Relaxed point defects in PrTa3O9 (P21/m)

Each is one defect in a periodic cell, named by the atoms that it adds and removes. Nearby atoms may have rearranged, and its site needn't be the most stable one. Unless it was free, the lattice is the bulk crystal's, which may come from another functional.

Ta in place of one O atom (O71Pr8Ta25, charge +4, atomic moments summing to 0.8 μB), loosely relaxed in r2SCAN:
104
Lattice="6.131 -7.6936 6.2588 6.131 7.6936 6.2588 -6.9807 -7.6936 6.2392" pbc="T T T"
O 0.4 0.304 1.085
O 2.665 1.899 2.93
Ta 3.08 3.725 3.262
Pr -0.533 -1.905 3.355
O 1.2 -3.599 3.648
O 1.228 -0.245 3.634
O 3.227 -3.98 5.096
O -0.791 -3.622 5.133
O 3.224 0.142 5.112
O -3.375 -3.912 5.168
O 3.226 3.783 5.164
O 1.078 -5.781 5.31
O 1.167 -1.911 5.749
Ta 1.203 -3.848 5.802
Ta 1.269 0.011 5.783
Ta -1.926 -3.977 6.644
Ta -2 -7.735 6.66
Ta 4.608 -7.706 6.653
O -2.112 -5.813 6.735
O 4.413 -5.802 6.716
Ta 4.531 -3.872 6.691
Ta 4.492 0.001 6.717
Ta 4.571 3.85 6.728
O 4.424 1.939 6.766
O -1.865 -1.907 7.129
O 4.708 -1.935 7.169
O 4.711 5.781 7.215
O 2.463 -7.858 7.348
O -0.042 -7.411 7.316
O 6.487 -4.254 7.327
O -0.015 -4.193 7.317
O 6.453 0.398 7.334
O -4.056 -7.879 7.372
O 2.492 -3.743 7.382
O 2.523 -0.147 7.379
O 0.101 0.412 7.355
O 6.523 3.534 7.359
O -2.018 -7.451 8.839
O -2.039 -4.072 8.812
O 4.514 -4.095 8.845
O 4.505 -7.453 8.872
O 4.509 0.23 8.859
O 4.521 3.647 8.879
O 8.727 1.947 9.026
Pr -0.29 -5.761 9.128
Ta 2.619 -7.724 9.182
Pr 6.236 -5.783 9.215
Pr 6.21 1.946 9.211
Ta -3.919 -11.5 9.344
Ta -3.889 -7.728 9.332
O 2.278 -5.814 9.314
O 2.257 1.952 9.263
Ta 2.661 -11.51 9.395
Ta 2.648 -3.831 9.384
Ta 2.642 0.008 9.394
Ta 9.195 0.159 9.438
O -3.46 -9.62 9.548
Pr -0.971 -9.636 9.51
O 3.062 -1.924 9.548
Pr -0.936 -1.936 9.645
Pr 5.587 -1.934 9.57
O 3.086 -9.573 9.66
O 0.768 -11.254 9.949
O 0.759 -3.62 9.861
O 7.341 -3.617 9.872
O 0.765 -0.23 9.874
O 7.309 -0.197 9.879
O 0.821 -7.97 9.967
O -1.222 -11.25 11.391
O -1.295 -8.044 11.373
O 5.365 -7.868 11.373
O 2.765 -3.929 11.375
O 5.312 -3.562 11.404
O -1.241 -3.55 11.416
O 5.305 -0.294 11.382
O 9.36 -0.093 11.377
O 2.783 0.108 11.377
O 0.585 -5.728 11.537
O 0.607 -13.492 11.557
O 7.195 -5.746 11.574
O 0.761 -1.918 11.925
Ta 0.647 -11.649 12.041
O 2.57 -7.929 12.048
Ta 0.503 -7.574 12.001
O 7.318 -1.934 11.969
Ta 7.242 -0.025 12.015
Ta 0.726 -3.817 12.083
Ta 7.253 -3.842 12.12
Ta 0.753 -0.032 12.075
O 0.688 -9.613 12.353
O 3.979 -5.728 12.922
Ta 4.098 -3.801 12.912
Ta 4.394 -7.522 12.967
O 4.287 -1.92 13.442
Ta 2.265 -9.329 13.493
O 6.057 -4.133 13.617
O 2.056 -3.617 13.626
O 2.032 -11.383 13.677
O 8.592 -3.672 13.69
O 4.087 -7.399 15.082
O 4.074 -4.111 15.09
O 2.558 -9.63 15.52
Pr 5.855 -5.73 15.477
O 4.92 -7.955 17.632

Ta in place of one O atom (O71Pr8Ta25, charge +6, atomic moments summing to 0.7 μB), loosely relaxed in r2SCAN:
104
Lattice="6.131 -7.6936 6.2588 6.131 7.6936 6.2588 -6.9807 -7.6936 6.2392" pbc="T T T"
O 0.415 0.287 1.072
O 2.644 1.873 2.883
Pr -0.505 -1.93 3.301
Ta 3.08 3.655 3.288
O 1.249 -0.262 3.646
O 1.228 -3.598 3.65
O 3.246 -3.986 5.103
O -0.763 -3.708 5.079
O 3.238 0.139 5.111
O -3.37 -3.935 5.154
O 3.225 3.714 5.173
O 1.083 -5.807 5.317
Ta 1.227 -3.858 5.793
O 1.128 -1.917 5.757
Ta 1.313 -0.002 5.759
Ta -1.896 -4.01 6.59
Ta -2.038 -7.742 6.667
Ta 4.642 -7.68 6.679
O 4.435 -5.785 6.744
Ta 4.545 -3.856 6.698
Ta 4.495 0.001 6.727
Ta 4.575 3.849 6.722
O -2.138 -5.83 6.758
O 4.481 1.927 6.786
O -1.931 -1.947 6.958
O 4.717 -1.924 7.186
O 4.714 5.79 7.168
O -0.012 -4.196 7.301
O 6.507 -4.243 7.33
O -4.06 -7.919 7.362
O 2.445 -7.884 7.361
O -0.07 -7.433 7.367
O 2.503 -3.74 7.379
O 2.527 -0.134 7.368
O 0.063 0.344 7.357
O 6.522 0.378 7.355
O 6.532 3.57 7.365
O 4.52 -7.462 8.838
O -2.048 -4.037 8.802
O -2.025 -7.442 8.852
O 4.522 -4.088 8.852
O 4.516 0.231 8.861
O 4.517 3.66 8.858
Pr -0.301 -5.733 9.132
O 8.742 1.945 9.095
Ta 2.637 -7.721 9.17
Pr 6.232 -5.788 9.218
O 2.248 1.962 9.247
Pr 6.184 1.98 9.211
Ta -3.896 -11.486 9.35
Ta -3.882 -7.753 9.314
O 2.288 -5.817 9.328
Ta 2.664 -11.495 9.391
Ta 2.652 -3.829 9.378
Ta 2.65 0.013 9.389
Pr -0.946 -9.631 9.485
O 3.047 -1.916 9.539
O -3.425 -9.626 9.561
Pr 5.571 -1.954 9.575
Ta 9.115 0.188 9.61
O 3.108 -9.559 9.704
Pr -0.905 -1.954 9.672
O 0.768 -11.253 9.948
O 7.346 -3.65 9.879
O 0.763 -3.618 9.856
O 0.757 -0.206 9.855
O 7.286 -0.214 9.862
O 0.857 -7.982 10.005
O 5.357 -7.861 11.254
O -1.198 -11.188 11.406
O -1.295 -8.058 11.376
O 2.761 -3.907 11.38
O -1.246 -3.572 11.404
O 5.323 -3.527 11.414
O 5.29 -0.3 11.401
O 9.341 0.028 11.446
O 2.768 0.112 11.373
O 0.549 -5.712 11.524
O 0.61 -13.468 11.561
O 7.177 -5.764 11.603
O 0.698 -1.903 11.89
O 7.356 -1.924 11.943
Ta 0.655 -11.624 12.044
Ta 0.472 -7.547 11.972
Ta 0.754 -0.013 12.045
Ta 0.733 -3.801 12.085
Ta 7.254 -3.836 12.125
Ta 7.173 -0.025 12.087
O 2.472 -7.797 12.353
O 0.772 -9.574 12.473
Ta 4.459 -7.485 12.825
O 4.082 -5.706 12.82
Ta 4.105 -3.777 12.908
O 4.292 -1.914 13.458
Ta 2.326 -9.362 13.646
O 6.068 -4.116 13.625
O 2.062 -3.619 13.631
O 2.068 -11.343 13.673
O 8.6 -3.649 13.685
O 3.775 -7.681 14.775
O 4.085 -4.144 15.078
Pr 5.88 -5.717 15.473
O 2.461 -9.65 15.594
O 4.89 -7.858 17.571

Ta in place of one Pr atom (O72Pr7Ta25, charge +2), loosely relaxed in r2SCAN:
104
Lattice="6.131 -7.6936 6.2588 6.131 7.6936 6.2588 -6.9807 -7.6936 6.2392" pbc="T T T"
O 2.315 1.922 2.732
Ta 3.044 -0.018 3.107
Ta 3.072 -3.863 3.159
Pr -0.526 -1.952 3.334
O 1.063 -0.09 3.521
O 1.194 -3.646 3.669
O -3.331 -3.945 5.083
O 3.243 -3.871 5.143
O 3.116 0.262 5.066
O 3.117 3.583 5.065
O -0.781 -3.573 5.162
O 1.09 -5.771 5.417
O 1.241 -1.88 5.662
Ta 1.08 0.008 5.742
Ta 1.178 -3.833 5.857
O 4.346 -5.771 6.623
Ta -1.999 -7.695 6.661
Ta 4.575 -7.651 6.718
O -2.031 -5.771 6.726
Ta 4.576 -3.89 6.718
Ta -1.997 -3.846 6.66
Ta 4.54 0.004 6.679
Ta 4.541 3.843 6.679
O 4.481 1.922 6.753
O -1.856 -1.942 7.236
O 4.742 -1.95 7.215
O 4.741 5.793 7.214
O -4.064 -7.827 7.345
O 2.48 -0.141 7.339
O -0.022 0.408 7.276
O 2.536 -7.832 7.434
O -0.03 -7.457 7.377
O 6.544 -7.101 7.4
O 6.544 -4.441 7.4
O -0.029 -4.084 7.377
O 2.537 -3.709 7.435
O 6.498 0.289 7.358
O 6.499 3.556 7.358
O -2.104 -7.368 8.878
O 4.648 -7.2 8.933
O 4.648 -4.345 8.934
O -2.102 -4.174 8.879
O 4.509 0.242 8.853
O 4.51 3.603 8.852
Ta 6.459 -5.772 9.034
Pr -0.263 -5.772 9.182
O 2.222 -5.773 9.213
O 2.233 1.921 9.192
Pr 6.246 1.922 9.19
Ta 2.635 -0.024 9.323
O 8.819 1.921 9.268
Ta 2.714 -7.667 9.421
Ta 2.713 -3.888 9.42
Ta 9.203 0.006 9.418
O -3.588 -9.569 9.528
O 3.127 -9.585 9.531
O 3.128 -1.959 9.531
Pr -0.958 -9.584 9.622
Pr -0.957 -1.96 9.623
Pr 5.606 -1.898 9.594
O 7.194 -3.76 9.782
O 0.768 -11.276 9.875
O 0.826 -7.924 9.92
O 0.826 -3.62 9.92
O 0.767 -0.266 9.875
O 7.324 -0.202 9.929
O 6.764 -5.773 11.145
O 2.798 0.096 11.342
O 5.271 -8.123 11.45
O -1.269 -7.982 11.398
O 2.793 -7.56 11.418
O 2.793 -3.982 11.418
O -1.269 -3.563 11.397
O 5.271 -3.42 11.45
O 5.35 -0.277 11.423
O 9.373 0.021 11.402
O 0.654 -13.465 11.516
O -1.18 -11.282 11.482
O 0.582 -5.771 11.599
O 7.372 -1.969 11.921
O 0.763 -9.63 12.02
Ta 7.212 -3.856 12
O 0.763 -1.913 12.018
Ta 0.785 -11.567 12.062
Ta 0.739 -7.701 12.096
Ta 0.739 -3.84 12.096
Ta 0.784 0.025 12.063
Ta 7.308 -0.014 12.116
Ta 4.114 -7.696 12.96
Ta 4.116 -3.845 12.961
O 4.015 -5.771 13.08
O 6.11 -4.257 13.534
O 4.275 -1.907 13.494
O 2.069 -11.411 13.603
O 8.611 -3.71 13.597
O 2.058 -7.827 13.671
O 2.058 -3.716 13.671
O 4.112 -7.511 15.155
O 4.113 -4.032 15.155
Pr 5.824 -5.772 15.433
Ta 2.194 -11.533 15.603
Ta 8.765 -3.84 15.58
O 2.539 -9.669 15.785
O 4.951 -7.955 17.741

One O vacancy (O143Pr16Ta48, charge +2), relaxed in r2SCAN:
207
Lattice="0.8497 7.6936 -12.498 -0.8497 7.6936 12.498 13.1116 7.6936 0.0196" pbc="T T T"
O 1.24 8 -11.381
O 7.787 11.278 -11.382
O 5.794 11.335 -9.868
O 12.348 15.631 -9.855
Pr 0.968 9.62 -9.56
O 3.513 9.611 -9.491
Ta 3.908 11.523 -9.36
Ta 10.47 11.539 -9.356
Ta 3.916 7.677 -9.341
O 10.884 13.465 -9.188
Pr 13.416 13.454 -9.137
O 2.036 7.452 -8.838
O 8.59 11.783 -8.841
O 4.072 11.439 -7.365
O 10.618 11.41 -7.364
O 10.609 15.521 -7.369
O 4.049 7.791 -7.334
O 6.59 11.845 -7.322
O 13.146 15.093 -7.32
O 1.87 9.619 -7.151
O 8.41 9.615 -7.163
O 2.071 5.762 -6.739
Ta 1.987 7.682 -6.667
Ta 8.557 11.541 -6.661
Ta 2.009 11.552 -6.667
O 8.6 13.472 -6.749
Ta 8.563 15.385 -6.678
Ta 5.402 7.691 -5.795
Ta 5.4 11.528 -5.798
Ta 11.948 11.531 -5.803
Ta 11.943 15.4 -5.803
O 5.317 9.609 -5.719
O 11.896 17.316 -5.727
O 5.541 13.462 -5.293
O 12.084 13.465 -5.313
O 0.8 7.979 -5.152
O 0.808 11.259 -5.155
O 0.807 3.551 -5.134
O 7.362 7.982 -5.131
O 7.365 11.23 -5.143
O 3.336 11.644 -5.09
O 9.887 11.676 -5.101
O 9.885 15.267 -5.104
O 7.378 15.675 -5.133
O 3.316 7.555 -5.042
O 5.37 7.936 -3.596
O 5.374 11.304 -3.62
O 11.915 11.297 -3.621
O 5.389 15.629 -3.595
O 11.915 15.633 -3.629
O 11.93 18.998 -3.621
Pr 0.551 9.64 -3.373
Pr 7.107 9.618 -3.307
O 9.627 9.618 -3.282
Pr 7.113 17.33 -3.299
O 9.633 17.314 -3.27
O 3.111 9.602 -3.193
Ta 3.499 3.856 -3.096
Ta 3.501 7.684 -3.113
Ta 10.033 11.54 -3.106
Ta 3.502 11.554 -3.098
Ta 3.496 15.399 -3.074
Ta 10.037 15.391 -3.116
Ta 10.061 19.239 -3.099
Pr 12.96 13.443 -2.977
O 3.944 5.788 -2.862
Pr 6.463 5.755 -2.93
O 3.918 13.473 -2.92
Pr 6.439 13.458 -2.872
O 10.453 13.469 -2.947
O 1.623 4.137 -2.568
O 1.598 7.428 -2.631
O 8.197 7.448 -2.593
O 1.619 11.794 -2.614
O 8.165 11.776 -2.584
O 8.163 15.16 -2.586
O 3.641 3.711 -1.109
O 6.223 7.437 -1.146
O 10.22 7.833 -1.116
O 3.632 11.43 -1.109
O 10.209 11.418 -1.117
O 6.17 11.84 -1.066
O 12.741 11.885 -1.06
O 6.162 15.082 -1.057
O 12.666 15.066 -1.103
O 3.644 15.533 -1.088
O 10.177 15.512 -1.101
O 10.208 19.088 -1.107
O 12.723 19.566 -1.066
O 1.382 9.645 -0.963
O 1.435 1.939 -0.9
O 3.502 7.759 -0.864
O 8.011 9.617 -0.912
O 7.986 17.316 -0.899
Ta 1.421 7.693 -0.552
O 8.204 5.779 -0.488
O 1.654 13.478 -0.489
O 8.203 13.465 -0.49
Ta 1.581 3.875 -0.404
Ta 8.224 7.695 -0.434
Ta 8.139 11.545 -0.403
Ta 1.579 11.562 -0.428
Ta 1.588 15.398 -0.403
Ta 8.115 15.384 -0.41
Ta 8.139 19.239 -0.408
O 1.695 5.807 -0.326
Ta 4.973 3.838 0.438
Ta 5.113 7.696 0.358
Ta 4.973 11.53 0.445
Ta 11.536 11.541 0.45
Ta 11.557 7.704 0.463
O 4.918 9.615 0.47
O 11.468 9.624 0.524
Ta 4.974 15.383 0.471
Ta 11.457 15.384 0.46
O 11.546 17.29 0.533
Ta 11.54 19.241 0.451
O 4.92 17.311 0.553
O 5.049 5.794 0.896
O 5.12 13.459 0.964
O 11.693 13.477 0.959
O 11.68 21.156 0.958
O 0.38 3.55 1.106
O 9.502 7.566 1.142
O 0.548 7.964 1.1
O 6.988 7.99 1.096
O 6.945 11.23 1.115
O 0.392 11.259 1.097
O 9.476 11.681 1.15
O 6.943 15.684 1.123
O 9.476 19.354 1.15
O 2.914 3.941 1.16
O 2.91 11.663 1.151
O 2.912 15.256 1.173
O 9.471 15.26 1.153
O 4.759 7.906 2.432
O 4.937 11.272 2.627
O 11.492 11.299 2.635
O 4.941 15.617 2.646
O 11.502 15.615 2.605
O 11.498 18.989 2.631
Pr 0.125 9.611 2.895
O 2.634 9.56 2.896
Pr 6.668 9.614 2.929
Pr 6.671 17.318 2.928
O 9.19 9.613 2.962
O 9.203 17.307 2.975
Ta 9.622 7.694 3.14
Ta 3.061 11.529 3.128
Ta 9.613 11.537 3.142
Ta 9.613 15.387 3.164
O 3.44 5.805 3.296
Pr 6.004 5.76 3.342
O 3.473 13.438 3.321
O 10.03 13.465 3.314
Ta 3.079 7.717 3.421
Pr 6.009 13.451 3.355
Pr 12.56 13.451 3.352
O 1.204 7.436 3.638
O 7.729 7.454 3.646
O 1.188 4.088 3.658
O 1.188 11.75 3.658
O 7.734 11.763 3.659
O 7.74 15.147 3.656
O 3.209 11.362 5.129
O 9.77 11.413 5.135
O 9.769 15.515 5.14
O 5.7 7.442 5.154
O 3.205 7.892 5.248
O 5.733 11.84 5.18
O 12.303 11.856 5.184
O 5.735 15.087 5.18
O 12.297 15.091 5.202
O 12.302 19.524 5.187
O 1.004 9.594 5.343
O 7.554 9.617 5.334
O 1.246 5.788 5.77
Ta 1.153 11.534 5.84
Ta 7.707 11.545 5.843
O 7.774 13.464 5.751
Ta 7.696 15.384 5.836
Ta 1.088 7.695 5.917
Ta 4.542 11.535 6.696
Ta 11.1 11.547 6.697
Ta 11.073 15.392 6.716
Ta 4.597 7.699 6.782
O 4.487 9.62 6.813
O 11.037 17.307 6.771
O 4.68 13.465 7.207
O 11.243 13.47 7.208
O 2.481 7.577 7.447
O -0.065 7.981 7.407
O 6.514 11.258 7.367
O 2.485 11.688 7.407
O 9.042 11.671 7.405
O 9.041 15.254 7.399
O 4.518 11.312 8.882
O 11.075 15.643 8.885
Pr -0.304 9.638 9.22
O 2.226 9.637 9.244
Ta 9.208 15.39 9.383
O 9.627 13.467 9.571
Pr 12.151 13.476 9.606
O 0.775 7.47 9.916
O 7.332 11.782 9.918
O 5.323 11.841 11.419
O 11.89 15.103 11.437

One interstitial O atom (O145Pr16Ta48, charge -2), relaxed in r2SCAN:
209
Lattice="0.8497 7.6936 -12.498 -0.8497 7.6936 12.498 13.1116 7.6936 0.0196" pbc="T T T"
O 1.213 7.942 -11.368
O 7.814 11.198 -11.418
O 3.085 9.617 -9.991
O 5.857 11.491 -10.005
O 12.327 15.601 -9.875
Pr 0.864 9.617 -9.51
Ta 10.453 15.373 -9.36
Ta 4.014 7.99 -9.311
Ta 4.014 11.244 -9.311
O 10.878 13.46 -9.189
Pr 13.451 13.484 -9.151
O 2.111 7.497 -8.801
O 8.579 11.787 -8.847
O 4.997 9.617 -8.662
O 10.612 11.414 -7.369
O 13.152 15.125 -7.35
O 10.62 15.511 -7.369
O 4.048 7.657 -7.309
O 4.048 11.576 -7.309
O 6.586 11.84 -7.335
O 8.414 9.617 -7.172
O 1.951 9.617 -7.135
O 2.009 5.754 -6.716
Ta 2.028 7.671 -6.69
Ta 8.552 11.542 -6.681
Ta 2.028 11.562 -6.69
O 8.619 13.468 -6.733
Ta 8.557 15.385 -6.66
Ta 5.393 7.694 -5.802
Ta 5.393 11.54 -5.802
Ta 11.952 11.535 -5.807
Ta 11.967 15.391 -5.809
O 5.283 9.617 -5.726
O 11.868 17.31 -5.725
O 5.557 13.467 -5.285
O 12.101 13.465 -5.307
O 0.8 3.531 -5.15
O 0.799 7.995 -5.169
O 7.366 8.013 -5.156
O 0.799 11.239 -5.169
O 7.366 11.22 -5.157
O 3.323 7.547 -5.079
O 3.322 11.687 -5.08
O 9.89 11.675 -5.105
O 9.898 15.261 -5.102
O 7.366 15.694 -5.143
O 5.368 7.933 -3.629
O 5.368 11.301 -3.629
O 11.922 11.297 -3.619
O 5.36 15.632 -3.63
O 11.931 15.626 -3.62
O 11.931 18.995 -3.62
Pr 0.555 9.617 -3.351
O 3.075 9.617 -3.282
Pr 7.1 9.617 -3.316
O 9.627 9.617 -3.286
Pr 7.102 17.31 -3.324
O 9.637 17.31 -3.284
Ta 3.482 3.846 -3.101
Ta 3.49 7.691 -3.116
Ta 3.49 11.542 -3.116
Ta 10.045 11.541 -3.116
Ta 3.482 15.388 -3.101
Ta 10.052 15.388 -3.109
Ta 10.052 19.233 -3.11
O 3.913 5.767 -2.924
Pr 6.434 5.768 -2.895
O 3.913 13.466 -2.924
Pr 6.434 13.466 -2.895
O 10.472 13.463 -2.94
Pr 12.993 13.456 -2.882
O 1.612 4.084 -2.591
O 8.17 7.449 -2.611
O 1.612 7.451 -2.604
O 1.612 11.783 -2.604
O 8.17 11.785 -2.611
O 8.177 15.141 -2.615
O 3.643 3.694 -1.123
O 6.177 7.441 -1.103
O 3.637 7.834 -1.126
O 10.197 7.823 -1.123
O 3.637 11.399 -1.126
O 10.196 11.41 -1.123
O 6.177 11.793 -1.103
O 12.726 11.831 -1.062
O 6.183 15.099 -1.101
O 12.724 15.079 -1.065
O 3.643 15.539 -1.123
O 10.203 15.517 -1.121
O 10.203 19.104 -1.121
O 12.724 19.542 -1.065
O 8.012 17.31 -0.956
O 1.426 1.923 -0.888
O 1.424 9.617 -0.929
O 8.013 9.617 -0.927
O 1.652 5.765 -0.502
O 8.195 5.771 -0.506
O 1.652 13.469 -0.502
O 8.195 13.463 -0.506
Ta 1.595 3.845 -0.362
Ta 1.581 7.687 -0.423
Ta 8.134 7.69 -0.422
Ta 1.582 11.546 -0.422
Ta 8.134 11.544 -0.422
Ta 1.595 15.389 -0.362
Ta 8.133 15.393 -0.42
Ta 8.133 19.228 -0.42
Ta 4.975 3.856 0.434
Ta 4.969 7.704 0.429
Ta 11.529 7.692 0.45
Ta 4.969 11.53 0.429
Ta 11.529 11.542 0.45
Ta 4.975 15.378 0.434
O 4.914 9.617 0.52
O 11.47 9.617 0.542
Ta 11.528 15.39 0.457
O 11.465 17.31 0.52
Ta 11.528 19.231 0.456
O 4.899 17.31 0.576
O 5.136 5.801 0.852
O 5.137 13.433 0.852
O 11.665 13.467 0.95
O 11.665 21.154 0.95
O 0.363 3.598 1.13
O 2.908 7.576 1.13
O 9.461 7.561 1.143
O 0.385 7.984 1.097
O 6.947 7.996 1.1
O 6.947 11.237 1.099
O 0.385 11.25 1.098
O 2.908 11.658 1.13
O 9.461 11.673 1.143
O 9.474 15.253 1.142
O 6.964 15.729 1.08
O 9.474 19.368 1.142
O 2.948 3.967 1.153
O 2.948 15.266 1.153
O 5.007 15.436 2.493
O 4.942 7.929 2.607
O 4.942 11.305 2.607
O 11.477 11.326 2.623
O 11.495 15.623 2.629
O 11.495 18.998 2.629
Pr 0.162 9.617 2.921
Pr 6.663 9.617 2.921
O 2.662 9.617 2.991
O 9.206 9.617 2.969
Pr 6.506 17.31 2.973
O 9.193 17.31 2.976
Ta 3.066 7.619 3.134
Ta 3.066 11.615 3.134
Ta 9.603 11.554 3.138
Ta 9.603 15.4 3.133
Ta 9.603 19.221 3.133
O 3.461 5.741 3.28
Pr 5.973 5.799 3.342
Pr 5.974 13.435 3.342
Pr 12.601 13.443 3.346
O 3.461 13.492 3.281
O 10.028 13.467 3.309
O 1.262 4.043 3.697
O 1.177 7.455 3.659
O 7.731 7.462 3.66
O 1.177 11.779 3.659
O 7.73 11.771 3.66
O 7.73 15.141 3.651
O 3.203 7.799 5.144
O 3.203 11.434 5.144
O 9.77 11.416 5.128
O 12.302 11.802 5.148
O 9.762 15.513 5.129
O 5.734 7.408 5.176
O 5.733 11.825 5.176
O 5.736 15.088 5.163
O 12.286 15.095 5.175
O 12.286 19.526 5.175
O 0.997 9.617 5.331
O 7.567 9.617 5.332
O 1.16 5.787 5.781
Ta 1.152 7.697 5.83
Ta 1.152 11.537 5.83
Ta 7.707 11.542 5.838
O 7.769 13.459 5.765
Ta 7.702 15.385 5.817
Ta 4.535 7.696 6.695
Ta 4.535 11.538 6.695
Ta 11.117 11.536 6.689
Ta 11.102 15.392 6.691
O 4.47 9.617 6.772
O 11.014 17.31 6.77
O 4.708 13.46 7.213
O 11.251 13.462 7.191
O -0.05 8.009 7.348
O 2.477 7.559 7.403
O 6.516 11.233 7.355
O 2.477 11.675 7.403
O 9.048 11.666 7.396
O 9.04 15.252 7.393
O 4.51 11.295 8.868
O 11.073 15.63 8.879
Pr -0.303 9.617 9.197
O 2.211 9.617 9.212
Ta 9.195 15.386 9.382
O 9.622 13.465 9.558
Pr 12.143 13.471 9.616
O 0.762 7.456 9.907
O 7.327 11.786 9.884
O 5.333 11.828 11.398
O 11.876 15.096 11.436
